Relaxed point defects in HfBa2Te4 (Pbam)

Each is one defect in a periodic cell, named by the atoms that it adds and removes. Nearby atoms may have rearranged, and its site needn't be the most stable one. Unless it was free, the lattice is the bulk crystal's, which may come from another functional.

Te in place of one Ba atom (Ba15Hf8Te33, charge -1, atomic moments summing to 0.6 μB), loosely relaxed in r2SCAN+rVV10:
56
Lattice="-8.5982 0 9.0541 -8.5982 0 -9.0541 0 -13.4971 0" pbc="T T T"
Te -6.783 -12.76 -6.806
Ba -9.351 -4.496 -6.78
Te -10.416 -0.804 -6.812
Te -8.113 -7.794 -6.166
Te -9.646 -10.906 -4.658
Te -5.276 -9.388 -4.662
Hf -8.608 -13.495 -4.615
Te -11.874 -4.148 -4.529
Te -7.574 -2.674 -4.535
Hf -4.222 -6.827 -4.393
Ba -7.822 -9.087 -2.524
Te -6.765 -12.761 -2.331
Ba -12.115 -11.109 -2.277
Ba -3.503 -11.14 -2.28
Te -11.077 -7.534 -2.331
Te -6.067 -5.991 -2.272
Ba -9.386 -4.405 -2.265
Ba -5.051 -2.393 -2.301
Te -10.426 -0.765 -2.271
Te -2.434 -7.532 -2.206
Te -14.725 -6.046 -2.217
Ba -13.67 -2.389 -2.244
Hf -8.567 -13.492 -0.082
Te -9.567 -10.848 -0.091
Te -5.393 -9.389 -0.09
Hf -17.171 -13.455 0.015
Hf -12.744 -6.965 -0.041
Hf -4.304 -6.782 0.016
Te -11.938 -4.21 0.042
Te -3.239 -4.149 -0.007
Te -16.183 -2.663 0.01
Te -7.533 -2.648 -0.036
Te -1.06 -10.902 0.104
Te -13.974 -9.419 0.125
Te -6.799 -12.77 2.232
Ba -12.051 -11.156 2.221
Ba -3.585 -11.172 2.242
Ba -7.812 -9.133 2.224
Te -10.98 -7.531 2.247
Te -6.14 -5.995 2.247
Ba -9.36 -4.369 2.232
Ba -5.041 -2.372 2.235
Te -10.386 -0.766 2.223
Te -2.68 -7.623 2.298
Te -14.534 -6.017 2.296
Ba -13.695 -2.314 2.264
Te -9.585 -10.862 4.537
Te -11.846 -4.152 4.488
Te -7.526 -2.649 4.5
Hf -8.628 -0.029 4.523
Te -5.404 -9.403 4.555
Hf -4.449 -6.735 4.567
Te -10.414 -0.775 6.734
Te -6.773 -12.773 6.799
Ba -9.35 -4.389 6.77
Ba -7.829 -9.171 6.961

Te in place of one Ba atom (Ba15Hf8Te33, charge -3, atomic moments summing to 0.6 μB), relaxed in r2SCAN+rVV10:
56
Lattice="-8.5982 0 9.0541 -8.5982 0 -9.0541 0 -13.4971 0" pbc="T T T"
Te -6.715 -12.854 -6.769
Te -10.434 -0.828 -6.779
Ba -9.356 -4.471 -6.687
Te -6.076 -5.922 -6.329
Te -9.509 -10.912 -4.684
Hf -12.702 -6.87 -4.655
Te -5.4 -9.454 -4.593
Hf -8.714 -0.05 -4.613
Te -11.89 -4.122 -4.52
Te -7.544 -2.649 -4.458
Hf -4.107 -6.986 -4.317
Te -10.841 -7.554 -2.716
Ba -7.813 -9.146 -2.377
Ba -11.992 -11.104 -2.334
Te -6.754 -12.807 -2.23
Ba -3.512 -11.135 -2.222
Te -6.142 -6.044 -2.167
Ba -9.408 -4.46 -2.249
Ba -13.669 -2.422 -2.209
Ba -5.073 -2.443 -2.183
Te -10.426 -0.782 -2.241
Te -2.497 -7.64 -2.044
Hf -8.49 -13.478 -0.048
Hf -17.035 -13.438 0.03
Te -9.608 -10.883 0.016
Te -5.415 -9.473 0.01
Te -13.557 -9.191 -0.007
Hf -13.934 -6.512 -0.006
Te -12.005 -4.412 0.019
Te -16.186 -2.663 0.041
Te -7.644 -2.686 0.041
Te -1.031 -10.945 0.148
Hf -4.435 -6.789 0.104
Te -3.251 -4.177 0.068
Te -16.692 -6.832 0.323
Te -2.577 -7.62 2.161
Te -6.797 -12.826 2.286
Ba -3.55 -11.174 2.302
Ba -12.101 -11.101 2.318
Ba -7.813 -9.159 2.325
Te -6.2 -6.015 2.253
Ba -9.447 -4.451 2.336
Ba -13.666 -2.44 2.3
Ba -5.107 -2.439 2.27
Te -10.456 -0.789 2.279
Te -10.824 -7.584 2.77
Hf -8.757 -0.119 4.532
Te -9.575 -10.94 4.614
Te -5.37 -9.45 4.574
Te -11.895 -4.191 4.63
Te -7.567 -2.681 4.576
Te -6.195 -6.059 6.352
Te -6.711 -12.799 6.843
Te -10.414 -0.797 6.815
Ba -9.346 -4.547 6.879
Ba -7.753 -9.256 7.018

Te in place of one Hf atom (Ba16Hf7Te33, charge -2), relaxed in r2SCAN+rVV10:
56
Lattice="-8.5982 0 9.0541 -8.5982 0 -9.0541 0 -13.4971 0" pbc="T T T"
Ba -7.853 -9.195 -6.759
Ba -9.369 -4.355 -6.784
Te -10.337 -0.75 -6.619
Te -6.395 -12.72 -6.016
Te -5.347 -9.335 -4.496
Hf -4.308 -6.748 -4.524
Te -11.876 -4.124 -4.517
Te -7.601 -2.711 -4.463
Hf -8.489 -13.489 -4.418
Te -9.675 -10.871 -4.444
Ba -3.533 -11.203 -2.345
Te -2.474 -7.477 -2.28
Te -14.729 -6.027 -2.282
Ba -5.106 -2.39 -2.297
Ba -13.694 -2.329 -2.277
Ba -12.191 -11.208 -2.233
Ba -7.834 -9.115 -2.242
Te -11.104 -7.509 -2.249
Te -6.123 -5.998 -2.237
Ba -9.404 -4.392 -2.21
Te -10.417 -0.775 -2.194
Te -6.769 -12.745 -2.083
Te -17.125 -13.46 -0.031
Te -9.671 -10.853 -0.017
Te -1.123 -10.741 -0.031
Te -13.976 -9.413 0.012
Te -5.288 -9.386 -0.025
Hf -12.932 -6.768 0.009
Hf -4.281 -6.744 -0.01
Te -11.918 -4.13 0.021
Te -3.242 -4.098 -0.023
Te -16.09 -2.75 0.004
Te -7.537 -2.662 0.021
Hf -8.598 -0.008 -0.005
Te -10.469 -0.773 2.086
Te -6.793 -12.737 2.205
Ba -7.801 -9.133 2.213
Te -11.094 -7.509 2.239
Ba -9.378 -4.396 2.246
Ba -5.007 -2.302 2.235
Ba -3.5 -11.186 2.27
Ba -12.111 -11.102 2.29
Te -2.483 -7.481 2.276
Te -14.74 -6.031 2.266
Te -6.1 -6.014 2.253
Ba -13.699 -2.324 2.326
Te -7.528 -2.634 4.441
Hf -8.779 -0.052 4.365
Te -9.616 -10.817 4.463
Te -5.331 -9.403 4.516
Hf -4.303 -6.761 4.529
Te -11.876 -4.157 4.488
Te -10.778 -0.804 6.076
Te -6.885 -12.753 6.626
Ba -9.366 -4.317 6.744
Ba -7.849 -9.133 6.77

Te in place of one Hf atom (Ba16Hf7Te33, charge -1, atomic moments summing to 0.6 μB), relaxed in r2SCAN+rVV10:
56
Lattice="-8.5982 0 9.0541 -8.5982 0 -9.0541 0 -13.4971 0" pbc="T T T"
Ba -7.863 -9.133 -6.762
Ba -9.363 -4.372 -6.77
Te -10.391 -0.786 -6.659
Te -6.621 -12.722 -6.397
Hf -8.541 -13.488 -4.469
Te -9.675 -10.863 -4.475
Te -5.356 -9.364 -4.52
Hf -4.304 -6.754 -4.527
Te -11.867 -4.124 -4.519
Te -7.567 -2.669 -4.479
Ba -3.543 -11.159 -2.313
Te -11.102 -7.511 -2.256
Te -2.495 -7.505 -2.272
Te -14.711 -6.015 -2.275
Ba -5.077 -2.375 -2.271
Ba -13.663 -2.33 -2.284
Te -6.774 -12.74 -2.179
Ba -12.158 -11.158 -2.232
Ba -7.836 -9.123 -2.25
Te -6.114 -6.007 -2.246
Ba -9.386 -4.394 -2.236
Te -10.415 -0.764 -2.218
Te -9.66 -10.858 0.002
Te -1.119 -10.759 -0.013
Te -13.98 -9.393 0.014
Te -5.317 -9.389 -0.009
Hf -12.917 -6.762 0.005
Hf -4.299 -6.749 0.002
Te -11.888 -4.127 0.008
Te -3.233 -4.119 -0.015
Te -16.086 -2.743 0.002
Te -7.55 -2.654 0.001
Hf -8.588 0 -0.019
Te -6.795 -12.748 2.215
Ba -7.821 -9.122 2.233
Te -11.096 -7.508 2.249
Ba -5.05 -2.356 2.236
Te -10.441 -0.773 2.157
Ba -3.535 -11.182 2.281
Ba -12.139 -11.133 2.272
Te -2.494 -7.489 2.273
Te -14.723 -6.005 2.269
Te -6.11 -6.003 2.262
Ba -9.373 -4.391 2.254
Ba -13.668 -2.35 2.309
Hf -8.718 -0.039 4.42
Te -9.642 -10.842 4.477
Te -5.344 -9.4 4.52
Hf -4.304 -6.761 4.528
Te -11.858 -4.141 4.52
Te -7.534 -2.641 4.477
Te -10.596 -0.787 6.389
Te -6.825 -12.726 6.66
Ba -7.845 -9.125 6.766
Ba -9.35 -4.375 6.76
Te -8.581 -13.49 9.026

Ba in place of one Te atom (Ba17Hf8Te31, charge +2), relaxed in r2SCAN+rVV10:
56
Lattice="-8.5982 0 9.0541 -8.5982 0 -9.0541 0 -13.4971 0" pbc="T T T"
Ba -7.972 -8.731 -6.767
Ba -9.354 -4.153 -6.799
Ba -7.557 -12.856 -6.682
Te -5.414 -9.559 -4.688
Te -11.829 -4.073 -4.561
Te -9.438 -11.157 -4.467
Te -7.692 -1.982 -4.511
Hf -8.563 -13.33 -2.831
Te -6.091 -6.014 -2.361
Ba -12.19 -11.12 -2.274
Ba -3.42 -10.979 -2.3
Ba -7.768 -9.031 -2.308
Te -11.068 -7.539 -2.306
Te -2.472 -7.545 -2.313
Te -14.673 -6.028 -2.267
Ba -9.346 -4.369 -2.342
Ba -5.079 -2.488 -2.29
Ba -13.717 -2.407 -2.32
Te -10.783 -0.815 -1.59
Te -6.251 -12.771 -1.547
Te -9.481 -10.916 -0.183
Hf -12.848 -6.86 -0.073
Te -11.825 -4.249 -0.065
Te -3.184 -4.156 -0.071
Te -0.795 -10.902 0.02
Te -5.281 -9.345 -0.028
Hf -4.306 -6.724 -0.037
Te -7.575 -2.711 -0.031
Te -14.057 -9.486 0.099
Te -16.08 -2.27 0.083
Hf -8.554 -0.078 0.33
Te -2.045 -0.716 1.491
Ba -3.435 -11.104 2.21
Ba -11.851 -11.009 2.153
Ba -7.776 -9.109 2.187
Te -11.075 -7.564 2.209
Te -2.484 -7.404 2.237
Te -6.083 -5.974 2.227
Ba -9.326 -4.476 2.224
Ba -5.057 -2.372 2.182
Te -6.604 -12.707 2.347
Te -14.691 -5.958 2.268
Ba -13.526 -2.719 2.308
Te -10.567 -0.758 2.315
Hf -8.551 -0.003 4.217
Te -9.552 -10.823 4.468
Te -5.274 -9.359 4.458
Hf -12.852 -6.875 4.496
Hf -4.301 -6.714 4.474
Te -7.577 -2.673 4.453
Te -11.745 -4.288 4.578
Te -10.675 -0.792 6.19
Te -6.837 -12.765 6.616
Ba -7.775 -9.088 6.701
Ba -9.234 -4.438 6.821
Hf -9.069 -0.098 8.224

Ba in place of one Te atom (Ba17Hf8Te31, charge +4), relaxed in r2SCAN+rVV10:
56
Lattice="-8.5982 0 9.0541 -8.5982 0 -9.0541 0 -13.4971 0" pbc="T T T"
Ba -7.09 -12.448 -6.804
Ba -8.007 -8.595 -6.796
Ba -9.378 -4.264 -6.794
Te -10.328 -0.66 -6.81
Te -5.472 -9.554 -4.705
Te -7.466 -2.253 -4.734
Te -9.475 -10.969 -4.637
Te -11.819 -4.119 -4.501
Hf -9.038 -0.129 -3.912
Ba -9.253 -4.436 -2.356
Ba -3.566 -11.039 -2.292
Ba -7.81 -9.083 -2.293
Te -11.096 -7.58 -2.285
Te -2.503 -7.583 -2.259
Te -6.091 -6.031 -2.339
Ba -13.728 -2.466 -2.266
Ba -5.132 -2.465 -2.275
Te -6.888 -12.789 -2.216
Ba -12.163 -11.044 -2.238
Te -14.686 -6.039 -2.19
Te -10.663 -0.815 -1.865
Te -9.535 -10.853 -0.072
Te -11.728 -4.283 -0.108
Te -5.346 -9.376 -0.009
Hf -12.841 -6.864 -0.021
Hf -4.328 -6.734 -0.008
Te -3.222 -4.115 -0.038
Te -7.588 -2.636 0.009
Te -0.872 -10.963 0.099
Hf -8.535 -13.488 0.181
Te -14.07 -9.552 0.174
Te -16.064 -2.264 0.194
Te -6.715 -12.722 2.266
Ba -3.528 -11.09 2.257
Ba -11.791 -10.937 2.259
Ba -7.806 -9.055 2.257
Te -11.073 -7.543 2.261
Te -2.556 -7.434 2.258
Te -6.091 -5.964 2.264
Te -14.628 -5.922 2.258
Ba -9.298 -4.48 2.265
Ba -13.373 -2.732 2.26
Ba -5.032 -2.384 2.259
Te -10.468 -0.718 2.268
Hf -8.525 -13.478 4.368
Te -5.341 -9.38 4.523
Hf -12.851 -6.859 4.534
Hf -4.333 -6.734 4.53
Te -7.592 -2.637 4.513
Te -9.541 -10.852 4.596
Te -11.728 -4.282 4.635
Te -10.665 -0.812 6.391
Te -6.889 -12.79 6.762
Ba -7.803 -9.086 6.802
Ba -9.246 -4.448 6.885
Hf -9.064 -0.137 8.462

Ba in place of one Te atom (Ba17Hf8Te31, charge +3, atomic moments summing to 0.6 μB), loosely relaxed in r2SCAN+rVV10:
56
Lattice="-8.5982 0 9.0541 -8.5982 0 -9.0541 0 -13.4971 0" pbc="T T T"
Ba -7.454 -12.761 -6.783
Ba -7.968 -8.698 -6.788
Ba -9.356 -4.162 -6.813
Te -5.44 -9.57 -4.699
Te -11.81 -4.08 -4.553
Te -7.694 -1.911 -4.582
Te -9.422 -11.189 -4.511
Hf -8.593 -13.335 -2.908
Te -6.099 -6.028 -2.369
Ba -9.327 -4.384 -2.35
Ba -12.194 -11.097 -2.276
Ba -3.435 -10.972 -2.307
Ba -7.785 -9.032 -2.314
Te -11.067 -7.558 -2.308
Te -2.481 -7.551 -2.315
Te -14.662 -6.028 -2.26
Ba -5.106 -2.512 -2.3
Ba -13.714 -2.436 -2.313
Te -6.299 -12.77 -1.581
Te -10.763 -0.833 -1.617
Te -9.489 -10.926 -0.181
Hf -12.843 -6.863 -0.072
Te -11.795 -4.259 -0.069
Te -3.195 -4.153 -0.078
Te -0.806 -10.894 0.011
Te -5.304 -9.348 -0.036
Hf -4.3 -6.732 -0.037
Te -7.585 -2.703 -0.019
Te -14.061 -9.504 0.104
Te -16.069 -2.25 0.103
Hf -8.543 -0.076 0.333
Te -2.034 -0.712 1.528
Ba -3.451 -11.094 2.192
Ba -11.841 -10.989 2.17
Ba -7.786 -9.094 2.19
Te -11.08 -7.571 2.212
Te -2.491 -7.415 2.228
Te -6.077 -5.976 2.233
Ba -9.318 -4.496 2.241
Ba -5.052 -2.396 2.198
Te -14.682 -5.941 2.259
Ba -13.493 -2.719 2.298
Te -10.505 -0.755 2.348
Te -6.647 -12.721 2.364
Hf -8.519 -13.488 4.322
Te -9.544 -10.826 4.49
Te -5.281 -9.367 4.456
Hf -12.858 -6.879 4.497
Hf -4.3 -6.717 4.474
Te -7.577 -2.668 4.472
Te -11.745 -4.294 4.582
Te -10.703 -0.798 6.22
Te -6.852 -12.766 6.679
Ba -7.775 -9.07 6.705
Ba -9.236 -4.447 6.832
Hf -9.118 -0.113 8.274

Ba in place of one Hf atom (Ba17Hf7Te32, charge -2), loosely relaxed in r2SCAN+rVV10:
56
Lattice="-8.5982 0 9.0541 -8.5982 0 -9.0541 0 -13.4971 0" pbc="T T T"
Ba -7.827 -9.122 -6.762
Ba -9.372 -4.37 -6.764
Te -6.587 -12.739 -6.326
Te -10.611 -0.76 -6.339
Te -9.628 -10.828 -4.482
Te -5.33 -9.361 -4.504
Hf -4.299 -6.748 -4.527
Te -11.865 -4.135 -4.503
Te -7.569 -2.668 -4.488
Hf -8.606 -0.003 -4.425
Ba -12.122 -11.14 -2.282
Ba -3.523 -11.132 -2.286
Te -11.084 -7.513 -2.257
Te -2.497 -7.454 -2.291
Te -14.7 -6.048 -2.288
Ba -13.675 -2.369 -2.295
Ba -5.072 -2.348 -2.293
Te -6.783 -12.736 -2.162
Ba -7.821 -9.108 -2.241
Te -6.113 -5.985 -2.25
Ba -9.375 -4.39 -2.238
Te -10.416 -0.762 -2.168
Te -9.662 -10.847 0.002
Te -1.197 -10.471 0.003
Te -13.95 -9.422 0.001
Te -5.322 -9.353 -0.004
Hf -12.913 -6.774 -0.002
Hf -4.284 -6.723 -0.004
Te -11.875 -4.145 -0.002
Te -3.246 -4.075 -0.005
Te -16 -3.027 -0.009
Te -7.535 -2.651 -0.008
Hf -8.598 -0.001 0
Ba -0.001 -0.001 0.001
Te -6.78 -12.738 2.165
Ba -7.822 -9.109 2.232
Te -11.087 -7.509 2.247
Ba -9.376 -4.388 2.236
Te -10.413 -0.763 2.16
Ba -12.126 -11.151 2.287
Ba -3.521 -11.13 2.291
Te -2.501 -7.447 2.285
Te -14.697 -6.045 2.287
Te -6.11 -5.989 2.252
Ba -13.676 -2.364 2.282
Ba -5.074 -2.357 2.276
Hf -8.592 -13.494 4.423
Te -9.629 -10.83 4.485
Te -5.332 -9.362 4.496
Hf -4.3 -6.749 4.527
Te -11.867 -4.135 4.496
Te -7.569 -2.667 4.478
Te -6.589 -12.739 6.338
Te -10.609 -0.758 6.324
Ba -7.825 -9.127 6.76
Ba -9.37 -4.377 6.757

Hf in place of one Te atom (Ba16Hf9Te31, charge +2), relaxed in r2SCAN+rVV10:
56
Lattice="-8.5982 0 9.0541 -8.5982 0 -9.0541 0 -13.4971 0" pbc="T T T"
Ba -9.282 -4.281 -6.781
Ba -7.897 -8.86 -6.737
Te -10.6 -0.719 -6.379
Te -9.438 -10.953 -4.555
Te -5.383 -9.431 -4.556
Te -7.509 -2.423 -4.568
Hf -4.283 -6.8 -4.471
Hf -12.91 -6.712 -4.49
Te -11.756 -4.14 -4.497
Hf -8.793 -0.067 -3.835
Ba -12.027 -11.068 -2.251
Ba -9.279 -4.422 -2.255
Ba -13.634 -2.464 -2.259
Ba -3.5 -11.029 -2.244
Ba -7.805 -9.098 -2.204
Te -11.101 -7.548 -2.201
Te -2.457 -7.492 -2.211
Te -14.698 -6.008 -2.186
Te -6.069 -5.992 -2.237
Ba -5.066 -2.41 -2.236
Te -6.726 -12.739 -2.118
Te -10.544 -0.8 -1.884
Hf -15.555 -12.611 -0.169
Te -5.292 -9.337 0.043
Hf -12.865 -6.874 0.05
Te -11.824 -4.266 -0.006
Te -3.181 -4.049 0.047
Te -7.538 -2.674 0.044
Te -0.773 -11.081 0.056
Te -9.593 -10.857 0.052
Te -14.149 -9.698 0.055
Hf -4.258 -6.707 0.054
Te -16.065 -2.006 0.112
Hf -1.083 -0.377 0.051
Hf -8.492 -13.494 0.151
Te -6.661 -12.711 2.226
Te -10.422 -0.79 2.17
Ba -12.085 -11.198 2.27
Ba -3.467 -11.019 2.313
Ba -7.824 -9.086 2.282
Te -11.126 -7.616 2.273
Te -2.45 -7.421 2.293
Te -6.076 -5.966 2.295
Te -14.678 -5.943 2.273
Ba -9.332 -4.474 2.294
Ba -13.494 -2.46 2.294
Ba -5.077 -2.401 2.324
Hf -8.591 -13.492 4.185
Te -9.603 -10.884 4.548
Te -5.32 -9.338 4.55
Te -11.776 -4.205 4.599
Te -7.598 -2.626 4.557
Te -6.483 -12.71 6.21
Te -10.597 -0.744 6.495
Ba -7.849 -9.02 6.737
Ba -9.287 -4.332 6.884

Hf in place of one Te atom (Ba16Hf9Te31, charge +4), relaxed in r2SCAN+rVV10:
56
Lattice="-8.5982 0 9.0541 -8.5982 0 -9.0541 0 -13.4971 0" pbc="T T T"
Hf -8.679 -13.45 -6.812
Ba -7.763 -8.742 -6.794
Ba -9.404 -4.341 -6.802
Te -9.236 -11.172 -4.875
Te -7.574 -2.033 -4.896
Te -5.332 -9.452 -4.551
Hf -12.872 -6.717 -4.532
Te -11.835 -4.074 -4.53
Hf -8.597 -13.431 -3.501
Ba -9.274 -4.424 -2.413
Ba -12.004 -10.988 -2.344
Ba -7.802 -9.082 -2.306
Te -11.029 -7.513 -2.321
Te -6.073 -6 -2.319
Ba -5.115 -2.459 -2.304
Ba -3.41 -10.994 -2.171
Te -2.44 -7.53 -2.21
Te -14.664 -6 -2.21
Ba -13.709 -2.46 -2.224
Te -10.614 -0.741 -1.883
Te -6.564 -12.708 -1.834
Te -11.699 -4.211 -0.093
Te -7.668 -2.648 -0.083
Te -9.559 -10.846 -0.032
Te -13.922 -9.443 0.026
Te -5.352 -9.335 -0.005
Hf -12.818 -6.801 -0.024
Hf -4.28 -6.725 0
Te -3.251 -4.088 -0.01
Hf -8.565 -13.487 0.281
Te -0.626 -11.149 0.325
Te -16.137 -2.045 0.357
Te -2.52 -0.83 2.101
Te -6.685 -12.755 2.269
Ba -11.979 -11.036 2.265
Ba -3.549 -10.998 2.256
Ba -7.834 -9.063 2.265
Te -11.077 -7.549 2.263
Te -2.447 -7.469 2.258
Te -6.08 -6.026 2.268
Te -14.622 -5.875 2.265
Ba -9.295 -4.512 2.274
Ba -13.376 -2.637 2.274
Ba -5.315 -2.592 2.266
Te -10.47 -0.751 2.268
Hf -8.566 -13.472 4.275
Te -5.336 -9.333 4.526
Hf -12.821 -6.811 4.547
Te -9.568 -10.841 4.567
Te -11.703 -4.221 4.637
Te -7.67 -2.646 4.617
Te -6.563 -12.707 6.378
Te -10.616 -0.742 6.399
Ba -7.784 -9.089 6.821
Ba -9.269 -4.434 6.95
Hf -8.606 -13.44 8.048

Hf in place of one Te atom (Ba16Hf9Te31, charge +6), relaxed in r2SCAN+rVV10:
56
Lattice="-8.5982 0 9.0541 -8.5982 0 -9.0541 0 -13.4971 0" pbc="T T T"
Hf -8.663 -12.205 -6.864
Ba -7.78 -8.619 -6.941
Ba -9.274 -4.413 -6.826
Te -10.248 -0.81 -6.659
Te -5.448 -9.305 -4.693
Te -9.392 -10.881 -4.601
Hf -12.854 -6.679 -4.544
Te -11.722 -4.111 -4.545
Te -7.493 -2.535 -4.548
Hf -8.681 -0.191 -3.831
Ba -3.604 -11.011 -2.391
Ba -13.632 -2.437 -2.376
Te -2.452 -7.529 -2.307
Te -5.998 -5.912 -2.289
Ba -9.215 -4.469 -2.3
Ba -12.09 -11.04 -2.214
Ba -7.765 -8.925 -2.248
Te -11.111 -7.535 -2.179
Ba -5.001 -2.384 -2.244
Te -6.754 -12.692 -2.124
Te -14.656 -6.031 -2.149
Te -10.542 -0.741 -1.989
Te -9.561 -10.803 -0.067
Te -16.108 -2.615 -0.094
Te -1.033 -10.958 -0.012
Te -5.297 -9.31 -0.036
Hf -4.267 -6.665 -0.018
Hf -12.685 -6.341 -0.045
Te -3.13 -4.077 -0.001
Te -11.649 -3.876 -0.047
Te -7.567 -2.584 -0.019
Hf -8.519 -13.445 0.198
Te -14.773 -12.542 1.188
Te -11.131 -7.493 2.115
Te -14.559 -5.842 2.142
Te -6.708 -12.693 2.24
Ba -7.795 -9.027 2.24
Ba -5.049 -2.407 2.234
Ba -13.594 -2.288 2.219
Te -10.46 -0.674 2.207
Ba -3.703 -10.996 2.298
Ba -11.922 -10.933 2.277
Te -2.45 -7.515 2.293
Te -6.024 -5.948 2.263
Ba -9.247 -4.441 2.259
Hf -8.635 0.001 4.269
Hf -12.807 -6.713 4.534
Te -11.811 -4.09 4.458
Te -7.554 -2.592 4.477
Te -9.553 -10.812 4.552
Te -5.337 -9.311 4.607
Te -6.608 -12.69 6.341
Te -10.43 -0.691 6.572
Ba -9.319 -4.439 6.716
Ba -7.841 -9.049 6.761
Hf -8.321 -0.116 8.253

Hf in place of one Te atom (Ba16Hf9Te31, charge +3, atomic moments summing to 0.6 μB), relaxed in r2SCAN+rVV10:
56
Lattice="-8.5982 0 9.0541 -8.5982 0 -9.0541 0 -13.4971 0" pbc="T T T"
Hf -8.673 -13.455 -6.803
Ba -7.774 -8.775 -6.793
Ba -9.403 -4.321 -6.797
Te -9.231 -11.202 -4.858
Te -7.586 -2.016 -4.873
Te -5.326 -9.455 -4.554
Hf -12.876 -6.71 -4.529
Te -11.841 -4.071 -4.529
Hf -8.584 -13.431 -3.41
Ba -9.282 -4.4 -2.406
Ba -11.996 -11.005 -2.347
Ba -7.793 -9.105 -2.305
Te -11.024 -7.515 -2.319
Te -6.08 -6.003 -2.318
Ba -5.113 -2.432 -2.303
Ba -3.398 -11.01 -2.175
Te -2.434 -7.528 -2.212
Te -14.674 -6.009 -2.209
Ba -13.712 -2.436 -2.227
Te -6.522 -12.7 -1.795
Te -10.636 -0.746 -1.843
Te -11.721 -4.21 -0.094
Te -7.661 -2.655 -0.079
Te -9.565 -10.83 -0.029
Te -13.919 -9.447 0.028
Te -5.329 -9.327 -0.006
Hf -12.817 -6.806 -0.025
Hf -4.278 -6.715 0
Te -3.251 -4.078 -0.008
Hf -8.575 -13.485 0.318
Te -0.622 -11.186 0.313
Te -16.163 -2.028 0.338
Te -2.512 -0.846 2.159
Te -6.646 -12.733 2.266
Ba -11.973 -11.056 2.264
Ba -3.538 -11.02 2.259
Ba -7.82 -9.083 2.26
Te -11.076 -7.545 2.263
Te -2.443 -7.466 2.26
Te -6.083 -6.022 2.268
Te -14.638 -5.893 2.264
Ba -9.31 -4.484 2.271
Ba -13.41 -2.635 2.269
Ba -5.319 -2.572 2.265
Te -10.526 -0.76 2.265
Hf -8.579 -13.474 4.214
Te -5.322 -9.327 4.524
Hf -12.822 -6.813 4.546
Te -9.57 -10.827 4.556
Te -11.724 -4.218 4.632
Te -7.666 -2.654 4.61
Te -6.519 -12.701 6.327
Te -10.628 -0.744 6.369
Ba -7.782 -9.11 6.816
Ba -9.277 -4.413 6.941
Hf -8.579 -13.434 7.95

Hf in place of one Te atom (Ba16Hf9Te31, charge +5, atomic moments summing to 0.6 μB), loosely relaxed in r2SCAN+rVV10:
56
Lattice="-8.5982 0 9.0541 -8.5982 0 -9.0541 0 -13.4971 0" pbc="T T T"
Ba -7.672 -8.955 -6.987
Hf -8.503 -13.365 -6.904
Ba -9.38 -4.421 -6.752
Te -10.917 -0.682 -5.97
Te -7.494 -2.093 -4.866
Te -9.223 -10.994 -4.82
Te -5.322 -9.327 -4.653
Hf -12.816 -6.719 -4.573
Te -11.831 -4.105 -4.466
Hf -8.811 -13.475 -3.679
Ba -9.189 -4.382 -2.417
Ba -11.987 -10.993 -2.313
Ba -3.509 -11.034 -2.304
Ba -7.759 -8.999 -2.34
Te -2.425 -7.488 -2.295
Te -6.015 -5.922 -2.333
Ba -13.737 -2.428 -2.251
Ba -5.01 -2.365 -2.339
Te -11.09 -7.493 -2.196
Te -14.689 -6.045 -2.099
Te -6.692 -12.685 -2.042
Te -10.629 -0.722 -1.821
Te -9.542 -10.774 -0.067
Te -11.605 -3.929 -0.087
Te -7.562 -2.603 -0.089
Te -5.298 -9.298 -0.034
Hf -4.244 -6.681 -0.025
Hf -12.712 -6.366 -0.033
Te -3.174 -4.047 -0.007
Hf -8.491 -13.427 0.172
Te -1.03 -11.186 0.173
Te -16.429 -2.182 0.237
Te -14.727 -12.273 1.014
Te -11.134 -7.502 2.1
Te -14.629 -5.902 2.133
Ba -13.465 -2.236 2.121
Te -6.66 -12.679 2.188
Ba -7.796 -9.003 2.234
Te -6.008 -5.978 2.25
Ba -9.213 -4.465 2.245
Ba -5.127 -2.438 2.229
Te -10.396 -0.698 2.194
Ba -11.875 -10.979 2.282
Te -2.406 -7.515 2.282
Ba -3.603 -10.966 2.361
Hf -8.56 -13.471 4.199
Te -11.782 -4.088 4.421
Hf -12.814 -6.708 4.509
Te -7.558 -2.618 4.514
Te -9.499 -10.794 4.566
Te -5.397 -9.273 4.639
Te -6.434 -12.67 6.141
Te -10.424 -0.699 6.41
Ba -9.338 -4.37 6.784
Ba -7.866 -9.109 6.884
Hf -8.325 -13.298 7.993

Hf in place of one Ba atom (Ba15Hf9Te32, charge +2), loosely relaxed in r2SCAN+rVV10:
56
Lattice="-8.5982 0 9.0541 -8.5982 0 -9.0541 0 -13.4971 0" pbc="T T T"
Te -6.638 -12.946 -6.793
Hf -7.432 -10.39 -6.784
Ba -9.37 -4.486 -6.784
Te -10.415 -0.719 -6.789
Te -9.44 -10.766 -4.772
Te -5.576 -9.402 -4.792
Te -7.529 -2.604 -4.577
Te -11.853 -4.134 -4.516
Hf -8.693 -0.08 -4.406
Te -6.813 -12.722 -2.279
Ba -3.583 -11.01 -2.289
Ba -7.874 -9.019 -2.345
Te -2.585 -7.571 -2.314
Te -6.105 -5.991 -2.311
Ba -9.314 -4.432 -2.317
Ba -13.667 -2.353 -2.267
Ba -5.066 -2.357 -2.259
Te -10.458 -0.655 -2.281
Ba -12.181 -11.002 -2.229
Te -11.178 -7.564 -2.221
Te -14.698 -5.999 -2.217
Te -9.62 -10.835 -0.058
Te -11.774 -4.142 -0.064
Hf -8.542 -13.459 0.042
Te -5.423 -9.375 -0.027
Hf -4.293 -6.765 0.044
Te -3.248 -4.135 -0.007
Te -7.58 -2.606 -0.029
Hf -12.93 -6.69 0.052
Te -16.13 -2.612 0.053
Te -0.837 -10.775 0.245
Te -14.181 -9.393 0.263
Te -6.772 -12.732 2.267
Ba -11.984 -11.18 2.26
Ba -3.585 -11.067 2.264
Ba -7.881 -9.062 2.264
Te -2.537 -7.557 2.26
Te -11.128 -7.528 2.262
Te -14.702 -5.967 2.266
Te -6.142 -5.982 2.265
Ba -9.328 -4.408 2.264
Ba -13.543 -2.544 2.264
Ba -5.056 -2.383 2.262
Te -10.366 -0.762 2.259
Hf -8.541 -13.46 4.489
Hf -4.301 -6.761 4.469
Hf -12.943 -6.676 4.457
Te -9.628 -10.841 4.584
Te -5.418 -9.377 4.55
Te -11.767 -4.14 4.598
Te -7.583 -2.612 4.554
Te -6.811 -12.725 6.811
Te -10.456 -0.662 6.808
Ba -7.877 -9.029 6.862
Ba -9.306 -4.449 6.853
Hf -8.7 -0.082 8.94
